Relaxed crystal structures

ZnGa2SiP4 (I-42m), relaxed in r2SCAN+rVV10:
{"group": "I-42m", "cell": {"a": 5.401, "c": 10.652}, "sites": [["Zn", "2a", 0, 0, 0], ["Ga", "4d", 0, 0.5, 0.25], ["Si", "2b", 0, 0, 0.5], ["P", "8i", 0.2417, 0.2417, 0.3785]]}

ZnIn2SiAs4 (I-42m), relaxed in r2SCAN+rVV10:
{"group": "I-42m", "cell": {"a": 5.824, "c": 11.574}, "sites": [["Zn", "2a", 0, 0, 0], ["In", "4d", 0, 0.5, 0.25], ["Si", "2b", 0, 0, 0.5], ["As", "8i", 0.2414, 0.2414, 0.3885]]}

ZnGa2SiSb4 (I-42m), relaxed in r2SCAN+rVV10:
{"group": "I-42m", "cell": {"a": 6.071, "c": 12.051}, "sites": [["Zn", "2a", 0, 0, 0], ["Ga", "4d", 0, 0.5, 0.25], ["Si", "2b", 0, 0, 0.5], ["Sb", "8i", 0.2478, 0.2478, 0.3774]]}
